Relaxed structures from a DFT study of Zr at the Σ3 (112)[1-10] symmetric tilt grain boundary in fcc Cu

They can include metastable forms and reference structures, such as a clean host or a free molecule. Learned potentials proposed many of the starting structures, and made any amorphous part.

A periodic cell (Cu231Zr), relaxed in r2SCAN with the first 20 atoms held:
232
Lattice="5.0567 6.1932 0 -5.0567 6.1932 0 0 0 42.5377" pbc="T T T"
Cu 0 0.061 0.922
Cu -1.264 4.151 0.874
Cu 1.264 4.15 0.874
Cu -2.528 6.254 0.922
Cu 0 6.254 0.922
Cu 2.528 6.254 0.922
Cu -1.264 10.344 0.874
Cu 1.264 10.344 0.874
Cu -2.529 3.63 40.982
Cu 0 3.63 40.982
Cu 2.529 3.63 40.982
Cu 0 9.823 40.982
Cu -3.793 5.758 41.424
Cu -1.264 5.758 41.424
Cu 1.264 5.758 41.424
Cu 3.793 5.758 41.424
Cu -1.264 1.926 42.401
Cu 1.264 1.926 42.401
Cu -1.264 8.119 42.401
Cu 1.264 8.119 42.401
Cu 0.001 2.324 2.018
Cu -2.527 8.517 2.017
Cu 0.002 8.517 2.017
Cu 2.53 8.517 2.017
Cu -3.791 6.57 2.948
Cu -1.262 6.57 2.949
Cu 1.266 6.57 2.948
Cu 3.794 6.57 2.947
Cu -2.526 4.485 3.228
Cu 0.003 4.485 3.229
Cu 2.531 4.485 3.229
Cu 0.003 10.679 3.229
Cu -1.262 2.518 4.195
Cu 1.267 2.518 4.195
Cu -1.262 8.711 4.195
Cu 1.267 8.711 4.195
Cu 0.001 0.463 5.013
Cu -2.527 6.656 5.014
Cu 0.002 6.656 5.014
Cu 2.53 6.656 5.013
Cu -1.263 4.592 5.537
Cu 1.265 4.592 5.537
Cu -1.263 10.785 5.538
Cu 1.265 10.785 5.537
Cu 0 2.554 6.374
Cu -2.527 8.746 6.374
Cu 0.001 8.747 6.374
Cu 2.529 8.747 6.374
Cu -3.794 6.672 7.133
Cu -1.265 6.673 7.133
Cu 1.264 6.672 7.133
Cu 3.792 6.673 7.133
Cu -2.53 4.611 7.775
Cu -0.003 4.612 7.775
Cu 2.526 4.611 7.774
Cu -0.002 10.804 7.774
Cu -1.266 2.554 8.552
Cu 1.262 2.554 8.551
Cu -1.266 8.748 8.552
Cu 1.262 8.747 8.551
Cu -0.003 0.484 9.288
Cu -2.532 6.678 9.287
Cu -0.003 6.678 9.287
Cu 2.525 6.677 9.288
Cu -1.268 4.616 9.98
Cu 1.26 4.615 9.978
Cu -1.268 10.81 9.979
Cu 1.26 10.808 9.977
Cu -0.004 2.554 10.729
Cu -2.532 8.747 10.731
Cu -0.004 8.747 10.731
Cu 2.524 8.747 10.729
Cu -3.797 6.679 11.458
Cu -1.269 6.679 11.456
Cu 1.259 6.679 11.458
Cu 3.788 6.681 11.459
Cu -2.534 4.615 12.169
Cu -0.006 4.615 12.169
Cu 2.522 4.617 12.168
Cu -0.006 10.81 12.168
Cu -1.27 2.554 12.91
Cu 1.256 2.552 12.911
Cu -1.27 8.745 12.912
Cu 1.259 8.746 12.911
Cu -0.008 0.488 13.634
Cu -2.535 6.68 13.631
Cu -0.008 6.681 13.631
Cu 2.522 6.681 13.634
Cu -1.272 4.617 14.355
Cu 1.254 4.618 14.351
Cu -1.272 10.806 14.351
Cu 1.258 10.811 14.352
Cu -0.011 2.553 15.098
Cu -2.542 8.746 15.093
Cu -0.003 8.746 15.093
Cu 2.522 8.746 15.098
Cu -3.803 6.689 15.807
Cu -1.274 6.679 15.803
Cu 1.256 6.689 15.806
Cu 3.784 6.667 15.812
Cu -2.545 4.614 16.537
Cu -0.004 4.614 16.537
Cu 2.501 4.617 16.53
Cu 0.008 10.81 16.531
Cu -1.275 2.514 17.269
Cu 1.255 2.562 17.298
Cu -1.275 8.739 17.254
Cu 1.252 8.756 17.299
Cu 0.005 0.491 17.995
Cu -2.545 6.669 17.969
Cu -0.007 6.669 17.969
Cu 2.501 6.684 17.994
Cu 3.78 4.634 18.625
Cu -1.277 4.523 18.662
Cu 1.254 4.632 18.801
Cu 1.25 10.825 18.802
Cu -0.004 2.558 19.497
Cu -2.496 8.741 19.475
Cu -0.055 8.739 19.476
Cu 2.51 8.75 19.498
Cu -1.276 6.455 20.045
Cu 3.782 6.702 20.117
Cu -3.775 6.764 20.173
Cu 1.224 6.762 20.172
Cu -1.273 10.443 20.944
Cu -1.275 3.965 21.098
Cu 1.311 3.826 21.188
Cu 1.196 10.018 21.19
Cu -2.585 5.806 22.035
Cu 0.034 5.808 22.034
Cu 2.511 5.928 22.056
Zr -1.279 8.127 22.098
Cu -0.006 12.123 22.056
Cu -1.277 1.838 22.399
Cu 1.176 1.774 22.587
Cu 1.326 7.965 22.587
Cu -2.52 3.803 23.383
Cu -0.032 3.804 23.381
Cu 2.488 3.891 23.4
Cu 0.016 10.085 23.4
Cu -1.276 5.914 24.137
Cu -3.781 5.94 24.173
Cu 1.229 5.939 24.173
Cu 3.78 5.941 24.153
Cu -0.028 1.786 24.804
Cu -2.531 8.002 24.768
Cu -0.019 8.002 24.769
Cu 2.534 7.979 24.804
Cu -1.275 3.84 25.579
Cu 1.242 3.843 25.571
Cu -1.275 10.046 25.556
Cu 1.264 10.037 25.571
Cu -2.532 5.911 26.305
Cu -0.017 5.91 26.306
Cu 2.513 5.902 26.302
Cu -0.006 12.096 26.302
Cu -1.273 1.762 27.008
Cu 1.254 1.771 26.996
Cu -1.273 7.965 26.981
Cu 1.256 7.964 26.996
Cu -2.538 3.824 27.747
Cu -0.008 3.823 27.746
Cu 2.523 3.821 27.74
Cu -0.012 10.014 27.74
Cu -3.801 5.882 28.471
Cu -1.272 5.884 28.473
Cu 1.256 5.883 28.471
Cu 3.784 5.879 28.47
Cu -0.008 1.746 29.188
Cu -2.534 7.939 29.179
Cu -0.008 7.939 29.179
Cu 2.522 7.939 29.187
Cu -1.271 3.801 29.919
Cu 1.259 3.801 29.919
Cu -1.271 9.993 29.923
Cu 1.256 9.995 29.919
Cu -2.534 5.857 30.646
Cu -0.007 5.857 30.646
Cu 2.522 5.858 30.644
Cu -0.007 12.05 30.644
Cu -1.27 1.72 31.366
Cu 1.26 1.721 31.361
Cu -1.27 7.913 31.362
Cu 1.257 7.914 31.362
Cu -2.533 3.775 32.098
Cu -0.006 3.775 32.099
Cu 2.522 3.776 32.1
Cu -0.005 9.969 32.101
Cu -3.797 5.83 32.82
Cu -1.269 5.83 32.825
Cu 1.26 5.83 32.821
Cu 3.788 5.831 32.82
Cu -0.003 1.695 33.537
Cu -2.532 7.889 33.537
Cu -0.004 7.889 33.537
Cu 2.524 7.888 33.538
Cu -1.267 3.749 34.284
Cu 1.26 3.75 34.285
Cu -1.267 9.943 34.284
Cu 1.262 9.944 34.285
Cu -2.532 5.805 34.996
Cu -0.001 5.805 34.996
Cu 2.527 5.805 34.995
Cu -0.003 11.998 34.995
Cu -1.266 1.671 35.707
Cu 1.262 1.671 35.708
Cu -1.266 7.864 35.707
Cu 1.262 7.864 35.708
Cu -2.53 3.724 36.481
Cu -0.002 3.724 36.481
Cu 2.526 3.724 36.48
Cu -0.001 9.917 36.48
Cu -3.794 5.775 37.163
Cu -1.265 5.775 37.161
Cu 1.264 5.775 37.163
Cu 3.792 5.775 37.164
Cu -0.001 1.645 37.869
Cu -2.528 7.838 37.869
Cu -0.001 7.839 37.869
Cu 2.528 7.839 37.869
Cu -1.264 3.694 38.698
Cu 1.264 3.694 38.697
Cu -1.264 9.887 38.697
Cu 1.264 9.887 38.697
Cu -2.528 5.741 39.313
Cu 0 5.741 39.313
Cu 2.529 5.741 39.314
Cu 0 11.934 39.314
Cu -1.263 1.616 40.019
Cu 1.266 1.616 40.019
Cu -1.263 7.81 40.019
Cu 1.266 7.81 40.019

A periodic cell (Cu231Zr), relaxed in r2SCAN with the first 20 atoms held:
232
Lattice="5.0567 6.1932 0 -5.0567 6.1932 0 0 0 42.5377" pbc="T T T"
Cu 0 0.061 0.922
Cu -1.264 4.151 0.874
Cu 1.264 4.15 0.874
Cu -2.528 6.254 0.922
Cu 0 6.254 0.922
Cu 2.528 6.254 0.922
Cu -1.264 10.344 0.874
Cu 1.264 10.344 0.874
Cu -2.529 3.63 40.982
Cu 0 3.63 40.982
Cu 2.529 3.63 40.982
Cu 0 9.823 40.982
Cu -3.793 5.758 41.424
Cu -1.264 5.758 41.424
Cu 1.264 5.758 41.424
Cu 3.793 5.758 41.424
Cu -1.264 1.926 42.401
Cu 1.264 1.926 42.401
Cu -1.264 8.119 42.401
Cu 1.264 8.119 42.401
Cu 0.001 2.327 2.02
Cu -2.527 8.521 2.02
Cu 0.002 8.521 2.02
Cu 2.53 8.521 2.02
Cu -3.79 6.579 2.953
Cu -1.263 6.579 2.953
Cu 1.265 6.578 2.953
Cu 3.795 6.578 2.952
Cu -2.525 4.493 3.229
Cu 0.003 4.494 3.23
Cu 2.532 4.494 3.23
Cu 0.003 10.687 3.229
Cu -1.261 2.531 4.201
Cu 1.267 2.532 4.201
Cu -1.261 8.725 4.201
Cu 1.267 8.725 4.2
Cu 0.002 0.481 5.021
Cu -2.527 6.675 5.022
Cu 0.002 6.675 5.021
Cu 2.53 6.674 5.02
Cu -1.263 4.61 5.542
Cu 1.265 4.61 5.543
Cu -1.263 10.804 5.543
Cu 1.265 10.804 5.542
Cu 0.001 2.575 6.383
Cu -2.527 8.768 6.383
Cu 0.001 8.769 6.383
Cu 2.53 8.768 6.382
Cu -3.793 6.697 7.143
Cu -1.264 6.697 7.144
Cu 1.264 6.697 7.143
Cu 3.792 6.697 7.142
Cu -2.53 4.636 7.782
Cu -0.002 4.636 7.784
Cu 2.527 4.636 7.784
Cu -0.001 10.83 7.784
Cu -1.266 2.582 8.564
Cu 1.263 2.582 8.564
Cu -1.266 8.775 8.564
Cu 1.263 8.775 8.564
Cu -0.003 0.514 9.301
Cu -2.531 6.708 9.301
Cu -0.002 6.707 9.301
Cu 2.526 6.708 9.301
Cu -1.269 4.647 9.99
Cu 1.261 4.647 9.99
Cu 3.789 4.647 9.99
Cu 1.261 10.84 9.99
Cu -0.004 2.587 10.746
Cu -2.532 8.781 10.747
Cu -0.004 8.779 10.746
Cu 2.525 8.78 10.747
Cu -3.798 6.716 11.474
Cu -1.268 6.716 11.474
Cu 1.26 6.716 11.475
Cu 3.788 6.716 11.475
Cu -2.534 4.653 12.182
Cu -0.006 4.652 12.178
Cu 2.523 4.653 12.181
Cu -0.005 10.846 12.178
Cu -1.27 2.591 12.935
Cu 1.258 2.591 12.936
Cu -1.27 8.785 12.936
Cu 1.258 8.785 12.935
Cu -2.535 6.722 13.65
Cu -0.007 0.528 13.651
Cu -0.006 6.721 13.652
Cu 2.522 6.723 13.655
Cu -3.8 4.657 14.362
Cu -1.272 4.656 14.362
Cu 1.255 4.657 14.361
Cu 3.787 4.658 14.361
Cu -0.009 2.594 15.134
Cu -2.536 8.789 15.133
Cu -0.006 8.787 15.135
Cu 2.521 8.789 15.134
Cu -3.801 6.73 15.823
Cu -1.273 6.731 15.823
Cu 1.255 6.73 15.83
Cu 3.784 6.731 15.83
Cu -2.538 4.661 16.536
Cu -0.014 4.659 16.533
Cu 2.519 4.663 16.527
Cu -0.005 10.852 16.533
Cu 1.253 2.602 17.347
Cu -1.273 8.795 17.348
Cu -1.278 2.599 17.357
Cu 1.258 8.792 17.357
Cu -0.006 0.547 17.985
Cu -2.539 6.742 17.982
Cu -0.015 6.74 17.985
Cu 2.518 6.747 17.996
Cu -1.278 4.652 18.702
Cu 1.252 4.67 18.678
Cu 3.783 4.67 18.678
Cu 1.257 10.845 18.701
Cu -0.008 2.633 19.632
Cu -2.539 8.84 19.624
Cu -0.014 8.826 19.634
Cu 2.518 8.833 19.675
Cu -3.795 6.663 20.099
Cu -1.284 6.665 20.1
Cu 1.24 6.715 20.112
Cu 3.794 6.714 20.112
Cu -1.266 4.32 21.109
Cu 1.236 4.392 21.053
Cu 1.244 10.512 21.108
Cu -1.257 10.583 21.054
Cu 1.259 2.137 21.907
Cu -1.28 8.328 21.913
Cu -1.266 2.104 22.095
Cu 2.517 6.244 22.139
Cu 1.243 8.296 22.096
Cu 0.008 0.014 22.182
Cu -2.54 6.171 22.173
Cu -0.031 6.206 22.182
Cu 2.517 4.012 23.156
Cu 0.049 3.815 23.278
Cu -2.54 3.872 23.269
Cu -0.072 10.009 23.278
Cu -3.864 5.71 24.205
Cu -1.218 5.712 24.204
Cu 1.267 5.843 24.196
Cu 3.764 5.845 24.196
Zr -2.545 7.94 24.407
Cu 2.514 7.939 24.511
Cu -0.104 1.714 24.613
Cu 0.075 7.907 24.61
Cu -1.293 3.705 25.527
Cu 1.214 3.8 25.53
Cu 1.267 9.897 25.527
Cu -1.241 9.993 25.529
Cu -2.542 5.797 26.308
Cu 2.515 5.841 26.299
Cu -0.03 5.86 26.311
Cu 0.004 12.054 26.311
Cu -1.291 1.691 26.92
Cu 1.243 1.716 26.927
Cu -1.269 7.909 26.926
Cu 1.265 7.884 26.918
Cu -2.541 3.734 27.728
Cu -0.023 3.754 27.711
Cu 2.517 3.757 27.693
Cu -0.001 9.947 27.711
Cu 1.248 5.813 28.448
Cu 3.785 5.813 28.448
Cu -3.801 5.818 28.459
Cu -1.278 5.817 28.459
Cu -0.018 1.684 29.144
Cu -2.538 7.876 29.129
Cu -0.002 7.877 29.144
Cu 2.518 7.864 29.144
Cu -1.273 3.738 29.897
Cu 1.258 3.736 29.887
Cu -1.277 9.93 29.887
Cu 1.254 9.932 29.897
Cu -2.537 5.801 30.626
Cu -0.007 5.8 30.625
Cu 2.519 5.795 30.622
Cu -0.011 11.993 30.624
Cu -1.276 1.666 31.337
Cu 1.257 1.666 31.327
Cu -1.272 7.86 31.327
Cu 1.26 7.86 31.337
Cu -2.536 3.725 32.077
Cu -0.005 3.725 32.075
Cu 2.521 3.723 32.079
Cu -0.01 9.918 32.076
Cu -3.799 5.784 32.803
Cu -1.271 5.784 32.803
Cu 1.258 5.784 32.801
Cu 3.785 5.784 32.8
Cu -0.004 1.652 33.512
Cu -2.534 7.844 33.514
Cu -0.007 7.845 33.513
Cu 2.523 7.845 33.521
Cu -1.269 3.71 34.266
Cu 1.259 3.71 34.267
Cu -1.269 9.903 34.267
Cu 1.259 9.903 34.265
Cu -2.533 5.768 34.983
Cu -0.004 5.769 34.979
Cu 2.524 5.769 34.979
Cu -0.004 11.961 34.979
Cu -1.266 1.638 35.693
Cu 1.261 1.639 35.692
Cu -1.268 7.832 35.692
Cu 1.259 7.832 35.694
Cu -2.531 3.696 36.466
Cu -0.004 3.696 36.467
Cu 2.525 3.696 36.467
Cu -0.002 9.89 36.468
Cu -3.796 5.751 37.153
Cu -1.265 5.751 37.153
Cu 1.263 5.751 37.153
Cu 3.79 5.751 37.153
Cu -0.001 1.626 37.862
Cu -2.53 7.819 37.86
Cu -0.002 7.819 37.862
Cu 2.527 7.819 37.86
Cu -1.266 3.68 38.688
Cu 1.263 3.68 38.688
Cu -1.265 9.873 38.688
Cu 1.264 9.873 38.688
Cu -2.529 5.73 39.308
Cu 0 5.73 39.31
Cu 2.528 5.73 39.31
Cu -0.001 11.923 39.31
Cu -1.264 1.611 40.016
Cu 1.266 1.611 40.016
Cu -1.264 7.804 40.016
Cu 1.265 7.804 40.016

A periodic cell (Cu231Zr), relaxed in r2SCAN with the first 20 atoms held:
232
Lattice="5.0567 6.1932 0 -5.0567 6.1932 0 0 0 42.5377" pbc="T T T"
Cu 0 0.061 0.922
Cu -1.264 4.151 0.874
Cu 1.264 4.15 0.874
Cu -2.528 6.254 0.922
Cu 0 6.254 0.922
Cu 2.528 6.254 0.922
Cu -1.264 10.344 0.874
Cu 1.264 10.344 0.874
Cu -2.529 3.63 40.982
Cu 0 3.63 40.982
Cu 2.529 3.63 40.982
Cu 0 9.823 40.982
Cu -3.793 5.758 41.424
Cu -1.264 5.758 41.424
Cu 1.264 5.758 41.424
Cu 3.793 5.758 41.424
Cu -1.264 1.926 42.401
Cu 1.264 1.926 42.401
Cu -1.264 8.119 42.401
Cu 1.264 8.119 42.401
Cu 0.002 2.328 2.021
Cu -2.527 8.521 2.02
Cu 0.001 8.521 2.021
Cu 2.53 8.521 2.021
Cu -3.791 6.579 2.954
Cu -1.263 6.579 2.955
Cu 1.266 6.58 2.954
Cu 3.794 6.579 2.954
Cu -2.525 4.494 3.228
Cu 0.003 4.495 3.23
Cu 2.531 4.494 3.229
Cu 0.003 10.688 3.231
Cu -1.262 2.533 4.202
Cu 1.268 2.533 4.202
Cu -1.262 8.726 4.202
Cu 1.267 8.727 4.202
Cu 0.001 0.484 5.023
Cu -2.527 6.678 5.024
Cu 0.002 6.677 5.023
Cu 2.53 6.678 5.023
Cu -1.264 4.613 5.543
Cu 1.265 4.613 5.543
Cu -1.263 10.806 5.544
Cu 1.266 10.806 5.543
Cu 0.001 2.579 6.383
Cu -2.528 8.772 6.387
Cu 0 8.771 6.384
Cu 2.529 8.772 6.386
Cu -3.794 6.701 7.146
Cu -1.264 6.701 7.146
Cu 1.264 6.701 7.146
Cu 3.791 6.701 7.146
Cu -2.531 4.64 7.788
Cu -0.003 4.641 7.785
Cu 2.526 4.641 7.787
Cu -0.002 10.834 7.785
Cu -1.265 2.587 8.565
Cu 1.261 2.587 8.568
Cu -1.266 8.781 8.569
Cu 1.26 8.78 8.565
Cu -0.004 0.519 9.305
Cu -2.532 6.712 9.302
Cu -0.003 6.712 9.305
Cu 2.525 6.713 9.306
Cu -3.798 4.652 9.995
Cu -1.268 4.652 9.995
Cu 1.26 4.653 9.994
Cu 3.788 4.653 9.994
Cu 2.524 8.786 10.742
Cu -0.005 2.593 10.752
Cu -2.533 8.785 10.751
Cu -0.005 8.786 10.752
Cu -3.799 6.723 11.479
Cu -1.27 6.723 11.478
Cu 1.259 6.722 11.481
Cu 3.787 6.722 11.481
Cu -2.535 4.661 12.183
Cu -0.003 4.66 12.19
Cu 2.522 4.658 12.188
Cu -0.01 10.853 12.19
Cu -1.277 2.598 12.931
Cu 1.256 2.599 12.94
Cu -1.27 8.792 12.94
Cu 1.264 8.792 12.931
Cu -0.011 0.536 13.661
Cu -2.536 6.73 13.655
Cu -0.004 6.729 13.661
Cu 2.521 6.722 13.663
Cu -3.8 4.667 14.364
Cu -1.273 4.666 14.365
Cu 1.259 4.666 14.385
Cu 3.78 4.666 14.385
Cu -0.023 2.608 15.12
Cu -2.537 8.798 15.128
Cu 0.005 8.801 15.12
Cu 2.52 8.781 15.129
Cu -3.803 6.74 15.832
Cu -1.275 6.739 15.831
Cu 1.251 6.738 15.854
Cu 3.785 6.738 15.854
Cu -2.539 4.643 16.523
Cu -0.025 4.681 16.55
Cu 0.003 10.874 16.549
Cu 2.518 4.679 16.579
Cu 1.241 2.625 17.31
Cu -1.262 8.818 17.308
Cu -1.283 2.599 17.356
Cu 1.262 8.791 17.355
Cu 0.01 0.593 18.024
Cu -2.54 6.675 17.991
Cu 2.516 6.747 18.032
Cu -0.033 6.785 18.024
Cu -1.296 4.62 18.716
Cu 1.198 4.698 18.727
Cu 3.833 4.699 18.727
Cu 1.271 10.812 18.716
Cu -0.097 2.628 19.715
Cu 0.077 8.821 19.71
Cu 2.519 8.808 19.69
Zr -2.538 8.742 19.755
Cu -3.895 6.553 20.169
Cu -1.183 6.555 20.169
Cu 1.275 6.697 20.181
Cu 3.758 6.697 20.181
Cu -1.298 4.292 21.168
Cu 1.189 4.375 21.178
Cu 1.273 10.483 21.169
Cu -1.212 10.568 21.179
Cu -0.006 0.024 22.248
Cu -1.291 2.096 22.213
Cu 1.226 2.111 22.233
Cu -2.541 6.211 22.184
Cu -0.02 6.214 22.248
Cu 2.515 6.192 22.221
Cu -1.254 8.302 22.237
Cu 1.261 8.288 22.216
Cu -0.031 3.949 23.346
Cu 2.515 3.943 23.311
Cu -2.543 3.954 23.342
Cu 0.004 10.143 23.347
Cu -3.798 5.911 24.259
Cu -1.286 5.911 24.259
Cu 1.25 5.9 24.26
Cu 3.779 5.901 24.26
Cu -0.02 1.795 24.589
Cu -2.543 7.989 24.581
Cu -0.009 7.988 24.59
Cu 2.514 7.987 24.576
Cu -1.28 3.771 25.529
Cu 1.253 3.77 25.519
Cu -1.282 9.963 25.519
Cu 1.252 9.964 25.53
Cu -2.541 5.824 26.339
Cu -0.013 5.825 26.336
Cu 2.515 5.829 26.333
Cu -0.013 12.018 26.336
Cu -1.278 1.694 26.883
Cu 1.252 1.695 26.881
Cu -1.276 7.888 26.882
Cu 1.254 7.887 26.883
Cu -2.54 3.728 27.711
Cu -0.01 3.731 27.706
Cu 2.516 3.731 27.706
Cu -0.013 9.924 27.706
Cu -3.803 5.799 28.465
Cu -1.276 5.799 28.465
Cu 1.255 5.799 28.462
Cu 3.78 5.799 28.462
Cu -0.01 1.666 29.113
Cu -2.538 7.86 29.116
Cu -0.008 7.859 29.114
Cu 2.519 7.858 29.119
Cu -1.273 3.719 29.89
Cu 1.254 3.719 29.889
Cu -1.273 9.912 29.889
Cu 1.254 9.912 29.89
Cu -2.537 5.784 30.628
Cu -0.007 5.785 30.623
Cu 2.52 5.783 30.625
Cu -0.009 11.978 30.623
Cu -1.271 1.651 31.321
Cu 1.256 1.651 31.319
Cu -1.27 7.844 31.319
Cu 1.257 7.844 31.321
Cu -2.535 3.709 32.073
Cu -0.007 3.71 32.073
Cu 2.522 3.708 32.073
Cu -0.007 9.903 32.073
Cu -3.8 5.771 32.8
Cu -1.268 5.77 32.8
Cu 1.258 5.771 32.8
Cu 3.786 5.771 32.8
Cu -0.005 1.64 33.509
Cu -2.533 7.832 33.507
Cu -0.005 7.833 33.509
Cu 2.523 7.833 33.509
Cu -1.269 3.698 34.263
Cu 1.26 3.699 34.263
Cu -1.269 9.892 34.262
Cu 1.26 9.892 34.262
Cu -2.532 5.758 34.976
Cu -0.003 5.759 34.978
Cu 2.525 5.759 34.978
Cu -0.004 11.952 34.978
Cu -1.267 1.629 35.689
Cu 1.262 1.629 35.688
Cu -1.268 7.823 35.689
Cu 1.261 7.823 35.689
Cu -2.531 3.688 36.464
Cu -0.003 3.689 36.463
Cu 2.526 3.689 36.464
Cu -0.003 9.882 36.463
Cu -3.794 5.744 37.151
Cu -1.266 5.745 37.151
Cu 1.263 5.745 37.152
Cu 3.79 5.744 37.152
Cu -0.001 1.62 37.858
Cu -2.529 7.814 37.859
Cu -0.001 7.813 37.858
Cu 2.528 7.813 37.859
Cu -1.265 3.676 38.686
Cu 1.264 3.676 38.686
Cu -1.265 9.869 38.686
Cu 1.264 9.87 38.686
Cu -2.528 5.727 39.309
Cu 0 5.727 39.309
Cu 2.528 5.726 39.31
Cu 0 11.92 39.309
Cu -1.263 1.61 40.015
Cu 1.265 1.61 40.015
Cu -1.263 7.803 40.015
Cu 1.265 7.803 40.015
